Relaxed structures from a DFT study of C at the coincidence interface of Ru(0001) with Si-terminated 3C-SiC(111)

They can include metastable forms and reference structures, such as a clean host or a free molecule. Learned potentials proposed many of the starting structures, and made any amorphous part.

A slab (C37Ru84Si36, net moment 8.7 μB), relaxed in r2SCAN with the first 30 atoms held:
157
Lattice="8.1126 4.6838 0 -8.1126 4.6838 0 0 0 35.72" pbc="T T F"
Si 0.049 0.054 14.022
Si -2.673 1.611 14.022
Si 2.736 1.611 14.022
Si -5.365 3.158 14.022
Si 0.044 3.159 14.022
Si 5.453 3.158 14.022
Si -2.655 4.737 14.022
Si 2.754 4.737 14.022
Si 0.032 6.295 14.022
C 0.943 1.608 14.496
C -1.761 6.291 14.496
C 3.647 6.291 14.496
C -1.761 3.169 14.671
C 3.648 3.169 14.671
C -4.466 4.73 14.707
C 0.943 4.73 14.707
C 6.351 4.73 14.707
C 0.943 7.853 14.671
Ru -1.768 1.61 16.535
Ru -5.817 3.943 16.535
Ru -0.408 3.943 16.535
Ru 5 3.943 16.535
Ru -3.108 3.953 16.535
Ru 2.301 3.953 16.535
Ru -4.472 6.295 16.535
Ru 0.937 6.294 16.535
Ru -0.404 8.637 16.535
Ru 0.943 1.608 16.589
Ru -1.761 6.291 16.589
Ru 3.647 6.291 16.589
Si 0.041 0.045 6.496
Si -2.661 1.607 6.496
Si 2.747 1.607 6.496
Si -5.367 3.17 6.496
Si 0.042 3.17 6.496
Si 5.45 3.17 6.496
Si -2.663 4.729 6.496
Si 2.745 4.729 6.496
Si 0.043 6.291 6.496
C 0.943 1.608 7.087
C -1.761 3.169 7.092
C 3.648 3.169 7.092
C -4.465 4.73 7.093
C 0.943 4.73 7.093
C 6.352 4.73 7.093
C -1.761 6.292 7.087
C 3.648 6.291 7.087
C 0.943 7.853 7.092
Si 0.943 1.608 8.992
Si -1.761 3.169 8.998
Si 3.648 3.169 8.998
Si -4.465 4.73 8.999
Si 0.943 4.73 8.999
Si 6.352 4.73 8.999
Si -1.761 6.292 8.992
Si 3.648 6.291 8.992
Si 0.943 7.853 8.998
C -0.855 1.608 9.606
C -3.565 3.165 9.605
C 1.843 3.165 9.605
C -6.27 4.733 9.606
C -0.862 4.734 9.606
C 4.547 4.733 9.606
C -3.56 6.292 9.606
C 1.849 6.292 9.606
C -0.861 7.849 9.605
Si -0.856 1.608 11.506
Si -3.565 3.166 11.506
Si 1.843 3.166 11.506
Si -6.27 4.733 11.506
Si -0.861 4.733 11.506
Si 4.547 4.733 11.506
Si -3.56 6.292 11.506
Si 1.848 6.292 11.506
Si -0.861 7.85 11.505
C 0.032 0.034 12.114
C -2.647 1.606 12.114
C 2.762 1.606 12.114
C -5.372 3.184 12.114
C 0.036 3.184 12.114
C 5.445 3.183 12.114
C -2.672 4.718 12.114
C 2.737 4.718 12.114
C 0.058 6.29 12.114
Ru -3.102 2.398 18.617
Ru -0.417 2.395 18.617
Ru 2.306 2.398 18.618
Ru -7.165 4.72 18.618
Ru -4.462 4.732 18.62
Ru -1.756 4.72 18.609
Ru 0.945 4.732 18.62
Ru 3.653 4.72 18.618
Ru 6.354 4.731 18.621
Ru -3.121 7.078 18.617
Ru -0.397 7.081 18.617
Ru 2.288 7.079 18.619
Ru -1.755 1.612 20.741
Ru -5.812 3.952 20.747
Ru 2.299 3.952 20.745
Ru 5.004 3.952 20.747
Ru -4.46 6.295 20.741
Ru 0.948 6.295 20.741
Ru -0.405 8.636 20.745
Ru 0.948 1.612 20.759
Ru -3.107 3.954 20.752
Ru -0.406 3.954 20.752
Ru -1.757 6.294 20.765
Ru 3.651 6.296 20.759
Ru -3.104 2.394 22.894
Ru -0.405 2.395 22.895
Ru 2.304 2.395 22.887
Ru -7.164 4.732 22.886
Ru -4.46 4.735 22.9
Ru -1.755 4.732 22.885
Ru 0.95 4.734 22.901
Ru 3.654 4.731 22.885
Ru 6.358 4.733 22.892
Ru -3.11 7.079 22.896
Ru -0.4 7.079 22.895
Ru 2.3 7.08 22.887
Ru -1.753 1.616 25.013
Ru 0.949 1.616 25.026
Ru -5.805 3.957 25.027
Ru -3.105 3.955 25.031
Ru -0.399 3.954 25.032
Ru 2.302 3.958 25.027
Ru 5.008 3.952 25.027
Ru -4.456 6.298 25.014
Ru -1.753 6.299 25.031
Ru 0.951 6.298 25.013
Ru 3.659 6.3 25.026
Ru -0.399 8.636 25.027
Ru -1.75 4.738 27.133
Ru -3.101 2.396 27.171
Ru -0.398 2.397 27.172
Ru 2.301 2.399 27.159
Ru -7.157 4.738 27.154
Ru -4.453 4.739 27.173
Ru 0.955 4.739 27.173
Ru 3.659 4.739 27.154
Ru 6.363 4.733 27.162
Ru -3.102 7.081 27.172
Ru -0.396 7.08 27.171
Ru 2.313 7.085 27.159
Ru -1.749 1.551 29.202
Ru 0.957 1.619 29.217
Ru -5.805 3.955 29.213
Ru 2.305 3.954 29.213
Ru 5.015 3.958 29.214
Ru -4.51 6.333 29.202
Ru 1.013 6.334 29.202
Ru 3.656 6.303 29.216
Ru -0.402 8.641 29.213
Ru -3.186 3.909 29.277
Ru -0.314 3.911 29.276
Ru -1.749 6.395 29.28
C -1.75 4.737 30.241

A slab (C37Ru84Si36, net moment 5.7 μB), relaxed in r2SCAN with the first 30 atoms held:
157
Lattice="8.1126 4.6838 0 -8.1126 4.6838 0 0 0 35.72" pbc="T T F"
Si 0.049 0.054 14.022
Si -2.673 1.611 14.022
Si 2.736 1.611 14.022
Si -5.365 3.158 14.022
Si 0.044 3.159 14.022
Si 5.453 3.158 14.022
Si -2.655 4.737 14.022
Si 2.754 4.737 14.022
Si 0.032 6.295 14.022
C 0.943 1.608 14.496
C -1.761 6.291 14.496
C 3.647 6.291 14.496
C -1.761 3.169 14.671
C 3.648 3.169 14.671
C -4.466 4.73 14.707
C 0.943 4.73 14.707
C 6.351 4.73 14.707
C 0.943 7.853 14.671
Ru -1.768 1.61 16.535
Ru -5.817 3.943 16.535
Ru -0.408 3.943 16.535
Ru 5 3.943 16.535
Ru -3.108 3.953 16.535
Ru 2.301 3.953 16.535
Ru -4.472 6.295 16.535
Ru 0.937 6.294 16.535
Ru -0.404 8.637 16.535
Ru 0.943 1.608 16.589
Ru -1.761 6.291 16.589
Ru 3.647 6.291 16.589
C -4.465 4.73 5.693
Si 0.024 0.046 6.43
Si -2.653 1.592 6.43
Si 0.049 3.182 6.428
Si 5.459 3.185 6.431
Si 2.732 4.729 6.428
Si 0.05 6.279 6.428
Si -5.327 3.237 6.573
Si -2.74 4.73 6.573
Si -5.327 6.224 6.573
C 0.961 1.591 7.02
C 3.654 3.146 7.025
C -1.784 3.176 7.024
C -1.784 6.285 7.02
C 3.654 6.315 7.02
C 0.961 7.87 7.024
C 0.943 4.73 7.062
C 6.352 4.73 7.067
C -4.465 4.73 7.369
Si 0.948 1.603 8.974
Si -1.767 3.17 8.98
Si 3.649 3.163 8.98
Si 0.943 4.73 8.976
Si 6.352 4.73 8.971
Si -1.766 6.29 8.974
Si 3.649 6.297 8.974
Si 0.948 7.857 8.98
Si -4.465 4.73 9.17
C -0.855 1.611 9.563
C -3.556 3.149 9.628
C 1.845 3.163 9.572
C -6.289 4.734 9.628
C -0.864 4.733 9.572
C 4.544 4.733 9.563
C -3.55 6.308 9.628
C 1.85 6.294 9.572
C -0.859 7.847 9.563
Si -0.855 1.609 11.495
Si -3.558 3.152 11.529
Si 1.844 3.165 11.497
Si -6.286 4.733 11.529
Si -0.862 4.733 11.497
Si 4.545 4.733 11.495
Si -3.552 6.305 11.529
Si 1.848 6.292 11.497
Si -0.86 7.848 11.495
C 0.023 0.035 12.102
C -2.642 1.597 12.102
C 2.76 1.607 12.103
C -5.373 3.181 12.103
C 0.037 3.182 12.091
C 5.45 3.191 12.102
C -2.67 4.718 12.103
C 2.737 4.719 12.091
C 0.056 6.289 12.091
Ru -3.102 2.396 18.617
Ru -0.419 2.394 18.617
Ru 2.306 2.396 18.617
Ru -7.166 4.719 18.617
Ru -4.464 4.732 18.616
Ru -1.758 4.718 18.618
Ru 0.944 4.731 18.616
Ru 3.65 4.719 18.618
Ru 6.353 4.731 18.617
Ru -3.123 7.078 18.617
Ru -0.398 7.08 18.617
Ru 2.285 7.078 18.617
Ru -1.758 1.609 20.745
Ru -5.816 3.951 20.745
Ru -3.112 3.951 20.744
Ru -0.408 3.951 20.745
Ru 2.297 3.951 20.744
Ru 5 3.951 20.746
Ru -4.462 6.293 20.744
Ru 0.946 6.293 20.744
Ru -0.407 8.634 20.744
Ru 0.945 1.609 20.756
Ru -1.76 6.293 20.756
Ru 3.649 6.293 20.756
Ru -3.108 2.391 22.889
Ru -0.409 2.392 22.889
Ru 2.301 2.392 22.889
Ru -7.167 4.729 22.889
Ru -4.463 4.732 22.893
Ru -1.759 4.729 22.889
Ru 0.945 4.732 22.893
Ru 3.649 4.729 22.889
Ru 6.354 4.732 22.893
Ru -3.114 7.076 22.889
Ru -0.403 7.075 22.889
Ru 2.295 7.076 22.889
Ru -1.757 1.611 25.026
Ru 0.947 1.61 25.024
Ru -5.814 3.952 25.026
Ru -3.108 3.952 25.026
Ru -0.405 3.952 25.026
Ru 2.3 3.952 25.026
Ru 5.003 3.952 25.026
Ru -4.461 6.295 25.026
Ru -1.757 6.294 25.024
Ru 0.947 6.295 25.026
Ru 3.651 6.294 25.024
Ru -0.404 8.636 25.026
Ru -3.107 2.392 27.161
Ru -0.402 2.393 27.162
Ru 2.302 2.392 27.161
Ru -7.163 4.735 27.162
Ru -4.458 4.735 27.163
Ru -1.754 4.734 27.162
Ru 0.95 4.735 27.163
Ru 3.654 4.734 27.162
Ru 6.359 4.735 27.163
Ru -3.106 7.077 27.162
Ru -0.403 7.076 27.161
Ru 2.302 7.077 27.162
Ru -1.753 1.613 29.207
Ru 0.95 1.612 29.209
Ru -5.811 3.954 29.207
Ru -3.105 3.953 29.207
Ru -0.402 3.954 29.207
Ru 2.303 3.953 29.207
Ru 5.006 3.954 29.207
Ru -4.458 6.297 29.207
Ru -1.754 6.296 29.209
Ru 0.951 6.297 29.207
Ru 3.654 6.296 29.209
Ru -0.401 8.637 29.207

A slab (C37Ru84Si36, net moment 8.7 μB), relaxed in r2SCAN with the first 30 atoms held:
157
Lattice="8.1126 4.6838 0 -8.1126 4.6838 0 0 0 35.72" pbc="T T F"
Si 0.049 0.054 14.022
Si -2.673 1.611 14.022
Si 2.736 1.611 14.022
Si -5.365 3.158 14.022
Si 0.044 3.159 14.022
Si 5.453 3.158 14.022
Si -2.655 4.737 14.022
Si 2.754 4.737 14.022
Si 0.032 6.295 14.022
C 0.943 1.608 14.496
C -1.761 6.291 14.496
C 3.647 6.291 14.496
C -1.761 3.169 14.671
C 3.648 3.169 14.671
C -4.466 4.73 14.707
C 0.943 4.73 14.707
C 6.351 4.73 14.707
C 0.943 7.853 14.671
Ru -1.768 1.61 16.535
Ru -5.817 3.943 16.535
Ru -0.408 3.943 16.535
Ru 5 3.943 16.535
Ru -3.108 3.953 16.535
Ru 2.301 3.953 16.535
Ru -4.472 6.295 16.535
Ru 0.937 6.294 16.535
Ru -0.404 8.637 16.535
Ru 0.943 1.608 16.589
Ru -1.761 6.291 16.589
Ru 3.647 6.291 16.589
Si 0.041 0.045 6.496
Si -2.661 1.607 6.496
Si 2.747 1.607 6.496
Si -5.367 3.17 6.496
Si 0.041 3.17 6.496
Si 5.45 3.17 6.496
Si -2.663 4.729 6.496
Si 2.745 4.729 6.496
Si 0.043 6.291 6.496
C 0.943 1.608 7.087
C -1.761 3.169 7.092
C 3.647 3.169 7.092
C -4.465 4.73 7.093
C 0.943 4.73 7.093
C 6.352 4.73 7.093
C -1.761 6.291 7.087
C 3.647 6.291 7.087
C 0.943 7.853 7.092
Si 0.943 1.608 8.991
Si -1.761 3.169 8.998
Si 3.647 3.169 8.998
Si -4.465 4.73 8.999
Si 0.943 4.73 8.999
Si 6.352 4.73 8.999
Si -1.761 6.291 8.991
Si 3.647 6.291 8.991
Si 0.943 7.853 8.998
C -0.856 1.608 9.605
C -3.565 3.165 9.605
C 1.843 3.165 9.605
C -6.271 4.733 9.605
C -0.862 4.733 9.605
C 4.546 4.733 9.605
C -3.56 6.292 9.605
C 1.849 6.292 9.605
C -0.861 7.849 9.605
Si -0.856 1.608 11.505
Si -3.565 3.166 11.505
Si 1.843 3.166 11.505
Si -6.27 4.733 11.506
Si -0.862 4.733 11.505
Si 4.547 4.733 11.506
Si -3.56 6.292 11.505
Si 1.848 6.292 11.506
Si -0.861 7.849 11.505
C 0.032 0.034 12.114
C -2.647 1.605 12.114
C 2.762 1.606 12.114
C -5.373 3.184 12.114
C 0.036 3.184 12.114
C 5.444 3.183 12.114
C -2.672 4.718 12.114
C 2.736 4.718 12.114
C 0.057 6.289 12.114
Ru -3.104 2.396 18.616
Ru -0.42 2.392 18.617
Ru 2.304 2.396 18.616
Ru -7.168 4.719 18.618
Ru -4.464 4.731 18.617
Ru -1.759 4.718 18.616
Ru 0.944 4.731 18.621
Ru 3.649 4.719 18.618
Ru 6.352 4.731 18.621
Ru -3.124 7.076 18.615
Ru -0.399 7.08 18.617
Ru 2.285 7.076 18.617
Ru -1.76 1.608 20.745
Ru -5.818 3.95 20.743
Ru -0.411 3.95 20.743
Ru 2.295 3.95 20.744
Ru 4.998 3.948 20.743
Ru -3.114 3.951 20.745
Ru -4.463 6.29 20.746
Ru 0.944 6.292 20.745
Ru -0.409 8.633 20.745
Ru 0.943 1.608 20.759
Ru -1.763 6.291 20.759
Ru 3.647 6.292 20.759
Ru -3.11 2.394 22.886
Ru -0.414 2.391 22.891
Ru 2.303 2.388 22.886
Ru -7.169 4.727 22.891
Ru -4.463 4.732 22.899
Ru -1.765 4.728 22.893
Ru 0.941 4.729 22.897
Ru 3.646 4.725 22.891
Ru 6.35 4.729 22.897
Ru -3.117 7.07 22.893
Ru -0.41 7.071 22.885
Ru 2.293 7.075 22.891
Ru -1.759 1.607 25.018
Ru 0.94 1.605 25.017
Ru 4.998 3.943 25.03
Ru -5.813 3.952 25.029
Ru -3.113 3.953 25.043
Ru -0.415 3.952 25.03
Ru 2.296 3.953 25.018
Ru -4.462 6.29 25.043
Ru -1.766 6.289 25.041
Ru 0.946 6.29 25.017
Ru 3.643 6.29 25.017
Ru -0.409 8.637 25.017
Ru -3.112 2.376 27.125
Ru 2.285 2.395 27.125
Ru -0.395 7.08 27.122
Ru -0.409 2.385 27.158
Ru -7.171 4.735 27.157
Ru -4.466 4.73 27.179
Ru -1.76 4.73 27.176
Ru 0.946 4.735 27.161
Ru 3.644 4.731 27.158
Ru 6.357 4.73 27.161
Ru -3.112 7.073 27.175
Ru 2.298 7.069 27.157
Ru -1.768 1.609 29.199
Ru 0.947 1.613 29.203
Ru -5.864 3.923 29.21
Ru -0.363 3.923 29.21
Ru 2.293 3.942 29.199
Ru 4.999 4.003 29.21
Ru 0.938 6.298 29.2
Ru 3.654 6.292 29.203
Ru -0.406 8.625 29.2
Ru -3.114 3.862 29.319
Ru -4.54 6.335 29.319
Ru -1.686 6.334 29.318
C -3.113 5.511 30.296

A slab (C37Ru84Si36, net moment 8.7 μB), relaxed in r2SCAN with the first 30 atoms held:
157
Lattice="8.1126 4.6838 0 -8.1126 4.6838 0 0 0 35.72" pbc="T T F"
Si 0.049 0.054 14.022
Si -2.673 1.611 14.022
Si 2.736 1.611 14.022
Si -5.365 3.158 14.022
Si 0.044 3.159 14.022
Si 5.453 3.158 14.022
Si -2.655 4.737 14.022
Si 2.754 4.737 14.022
Si 0.032 6.295 14.022
C 0.943 1.608 14.496
C -1.761 6.291 14.496
C 3.647 6.291 14.496
C -1.761 3.169 14.671
C 3.648 3.169 14.671
C -4.466 4.73 14.707
C 0.943 4.73 14.707
C 6.351 4.73 14.707
C 0.943 7.853 14.671
Ru -1.768 1.61 16.535
Ru -5.817 3.943 16.535
Ru -0.408 3.943 16.535
Ru 5 3.943 16.535
Ru -3.108 3.953 16.535
Ru 2.301 3.953 16.535
Ru -4.472 6.295 16.535
Ru 0.937 6.294 16.535
Ru -0.404 8.637 16.535
Ru 0.943 1.608 16.589
Ru -1.761 6.291 16.589
Ru 3.647 6.291 16.589
Si 0.041 0.045 6.496
Si -2.661 1.607 6.496
Si 2.747 1.607 6.496
Si -5.367 3.17 6.496
Si 0.042 3.17 6.496
Si 5.45 3.17 6.496
Si -2.663 4.729 6.496
Si 2.745 4.729 6.496
Si 0.043 6.291 6.496
C 0.943 1.608 7.087
C -1.761 3.169 7.092
C 3.647 3.169 7.092
C -4.465 4.73 7.093
C 0.943 4.73 7.093
C 6.352 4.73 7.093
C -1.761 6.291 7.087
C 3.648 6.291 7.087
C 0.943 7.853 7.092
Si 0.943 1.608 8.992
Si -1.761 3.169 8.998
Si 3.647 3.169 8.998
Si -4.465 4.73 8.999
Si 0.943 4.73 8.999
Si 6.352 4.73 8.999
Si -1.761 6.291 8.992
Si 3.648 6.291 8.992
Si 0.943 7.853 8.998
C -0.856 1.608 9.606
C -3.565 3.165 9.605
C 1.843 3.165 9.605
C -6.27 4.733 9.606
C -0.862 4.733 9.606
C 4.546 4.733 9.606
C -3.56 6.292 9.606
C 1.849 6.292 9.606
C -0.861 7.849 9.606
Si -0.856 1.608 11.506
Si -3.565 3.166 11.505
Si 1.843 3.166 11.505
Si -6.27 4.733 11.506
Si -0.862 4.733 11.506
Si 4.547 4.733 11.506
Si -3.56 6.292 11.506
Si 1.848 6.292 11.506
Si -0.861 7.849 11.506
C 0.032 0.034 12.114
C -2.647 1.605 12.114
C 2.762 1.605 12.114
C -5.372 3.183 12.114
C 0.036 3.184 12.114
C 5.445 3.183 12.114
C -2.672 4.718 12.114
C 2.736 4.718 12.114
C 0.058 6.289 12.114
Ru -3.103 2.396 18.614
Ru -0.419 2.394 18.617
Ru 2.306 2.396 18.617
Ru -7.165 4.72 18.615
Ru -4.464 4.731 18.617
Ru -1.757 4.72 18.615
Ru 0.945 4.731 18.62
Ru 3.651 4.72 18.615
Ru 6.353 4.732 18.62
Ru -3.122 7.077 18.617
Ru -0.398 7.08 18.616
Ru 2.287 7.078 18.614
Ru -1.759 1.611 20.744
Ru -5.816 3.951 20.747
Ru -3.11 3.951 20.746
Ru -0.408 3.952 20.746
Ru 2.3 3.952 20.744
Ru 5 3.952 20.745
Ru -4.462 6.291 20.744
Ru 0.949 6.295 20.743
Ru -0.405 8.636 20.744
Ru 0.945 1.607 20.758
Ru -1.758 6.291 20.759
Ru 3.65 6.293 20.76
Ru -3.106 2.392 22.893
Ru -0.406 2.392 22.893
Ru 2.301 2.393 22.893
Ru -7.165 4.728 22.89
Ru -4.462 4.733 22.899
Ru -1.758 4.728 22.889
Ru 0.946 4.731 22.898
Ru 3.651 4.73 22.89
Ru 6.355 4.731 22.899
Ru -3.111 7.077 22.892
Ru -0.403 7.076 22.893
Ru 2.296 7.076 22.894
Ru -1.755 1.61 25.007
Ru 0.946 1.612 25.025
Ru 2.301 3.948 25.026
Ru 5.004 3.949 25.026
Ru -5.817 3.955 25.024
Ru -3.102 3.955 25.023
Ru -0.401 3.954 25.026
Ru -4.461 6.297 25.007
Ru -1.753 6.296 25.025
Ru 0.946 6.294 25.007
Ru 3.653 6.289 25.023
Ru -0.407 8.638 25.026
Ru -3.06 2.367 27.14
Ru -4.457 4.786 27.14
Ru 2.257 7.051 27.14
Ru -0.421 2.385 27.166
Ru 2.32 2.38 27.166
Ru -7.171 4.74 27.167
Ru -1.743 4.741 27.166
Ru 3.655 4.723 27.166
Ru 0.954 4.756 27.168
Ru 6.357 4.756 27.169
Ru -3.123 7.064 27.167
Ru -0.382 7.068 27.166
C -4.459 3.177 28.505
Ru 0.936 1.611 29.209
Ru 2.312 3.939 29.207
Ru 4.998 3.942 29.208
Ru -0.394 3.965 29.207
Ru -1.741 6.295 29.209
Ru -0.408 8.649 29.207
Ru -1.708 1.587 29.26
Ru 0.903 6.27 29.26
Ru -4.458 6.351 29.261
Ru -5.974 4.045 29.374
Ru -2.942 4.045 29.372
Ru 3.653 6.112 29.372

A slab (C37Ru84Si36, net moment 2.7 μB), relaxed in r2SCAN with the first 30 atoms held:
157
Lattice="8.1126 4.6838 0 -8.1126 4.6838 0 0 0 35.72" pbc="T T F"
Si 0.049 0.054 14.022
Si -2.673 1.611 14.022
Si 2.736 1.611 14.022
Si -5.365 3.158 14.022
Si 0.044 3.159 14.022
Si 5.453 3.158 14.022
Si -2.655 4.737 14.022
Si 2.754 4.737 14.022
Si 0.032 6.295 14.022
C 0.943 1.608 14.496
C -1.761 6.291 14.496
C 3.647 6.291 14.496
C -1.761 3.169 14.671
C 3.648 3.169 14.671
C -4.466 4.73 14.707
C 0.943 4.73 14.707
C 6.351 4.73 14.707
C 0.943 7.853 14.671
Ru -1.768 1.61 16.535
Ru -5.817 3.943 16.535
Ru -0.408 3.943 16.535
Ru 5 3.943 16.535
Ru -3.108 3.953 16.535
Ru 2.301 3.953 16.535
Ru -4.472 6.295 16.535
Ru 0.937 6.294 16.535
Ru -0.404 8.637 16.535
Ru 0.943 1.608 16.589
Ru -1.761 6.291 16.589
Ru 3.647 6.291 16.589
C 1.845 3.171 5.334
Si -2.654 1.593 6.423
Si -5.383 3.169 6.423
Si -2.655 4.745 6.422
Si 2.647 1.778 6.468
Si 0.238 3.169 6.469
Si 2.647 4.56 6.47
Si 0.052 0.065 6.579
Si 5.427 3.17 6.582
Si 0.054 6.272 6.582
C -1.7 3.169 6.949
C 3.615 6.235 6.948
C -4.497 4.784 6.95
C 6.349 4.734 7.085
C -1.763 6.289 7.079
C 0.947 7.853 7.083
C 0.923 1.574 7.216
C 3.684 3.168 7.221
C 0.924 4.762 7.222
Si -1.739 3.17 8.92
Si -4.476 4.75 8.921
Si 3.635 6.271 8.918
Si 6.347 4.737 9.005
Si -1.765 6.285 8.997
Si 0.951 7.853 9.004
Si 0.939 1.601 9.056
Si 3.655 3.168 9.063
Si 0.938 4.737 9.064
C -3.566 3.165 9.505
C -0.867 1.615 9.612
C -6.259 4.727 9.612
C -0.874 4.727 9.612
C 4.546 4.746 9.613
C -3.56 6.279 9.612
C 1.859 6.299 9.612
C -0.861 7.85 9.6
C 1.843 3.165 9.653
Si -0.865 1.614 11.508
Si -3.566 3.166 11.462
Si 1.843 3.165 11.532
Si -6.261 4.728 11.508
Si -0.871 4.728 11.508
Si 4.546 4.743 11.509
Si -3.56 6.281 11.508
Si 1.857 6.297 11.509
Si -0.861 7.85 11.504
C 0.033 0.036 12.109
C -2.652 1.614 12.109
C 2.764 1.602 12.122
C -5.363 3.183 12.109
C 0.031 3.184 12.122
C 5.442 3.183 12.109
C -2.677 4.709 12.109
C 2.738 4.721 12.122
C 0.058 6.288 12.109
Ru -3.104 2.396 18.617
Ru -0.419 2.393 18.618
Ru 2.305 2.396 18.617
Ru -7.167 4.719 18.618
Ru -4.465 4.731 18.62
Ru -1.758 4.719 18.618
Ru 0.944 4.731 18.62
Ru 3.65 4.719 18.618
Ru 6.352 4.731 18.62
Ru -3.124 7.077 18.617
Ru -0.399 7.08 18.617
Ru 2.285 7.077 18.618
Ru -1.76 1.608 20.745
Ru -5.818 3.949 20.746
Ru -3.113 3.949 20.745
Ru -0.41 3.95 20.746
Ru 2.295 3.95 20.745
Ru 4.999 3.949 20.746
Ru -4.464 6.292 20.745
Ru 0.944 6.292 20.745
Ru -0.409 8.633 20.745
Ru 0.943 1.607 20.759
Ru -1.762 6.291 20.759
Ru 3.647 6.291 20.759
Ru -3.11 2.39 22.889
Ru -0.412 2.39 22.89
Ru 2.298 2.39 22.889
Ru -7.17 4.727 22.89
Ru -4.466 4.73 22.895
Ru -1.762 4.727 22.89
Ru 0.943 4.73 22.895
Ru 3.647 4.727 22.89
Ru 6.351 4.73 22.895
Ru -3.116 7.074 22.89
Ru -0.406 7.074 22.89
Ru 2.292 7.074 22.89
Ru -1.761 1.609 25.027
Ru 0.943 1.608 25.026
Ru -5.817 3.949 25.027
Ru -3.112 3.95 25.026
Ru -0.409 3.95 25.027
Ru 2.296 3.95 25.027
Ru 4.999 3.949 25.027
Ru -4.465 6.293 25.027
Ru -1.761 6.292 25.026
Ru 0.943 6.293 25.027
Ru 3.647 6.292 25.026
Ru -0.408 8.633 25.027
Ru -3.111 2.389 27.162
Ru -0.406 2.39 27.163
Ru 2.297 2.389 27.162
Ru -7.167 4.732 27.163
Ru -4.463 4.732 27.165
Ru -1.759 4.732 27.163
Ru 0.946 4.732 27.165
Ru 3.649 4.732 27.163
Ru 6.354 4.732 27.165
Ru -3.111 7.074 27.163
Ru -0.407 7.073 27.162
Ru 2.298 7.074 27.163
Ru -1.758 1.61 29.208
Ru 0.945 1.609 29.211
Ru -5.815 3.951 29.208
Ru -3.11 3.95 29.208
Ru -0.407 3.951 29.208
Ru 2.298 3.95 29.208
Ru 5.001 3.951 29.208
Ru -4.462 6.294 29.208
Ru -1.759 6.293 29.211
Ru 0.946 6.294 29.208
Ru 3.649 6.293 29.211
Ru -0.406 8.634 29.208
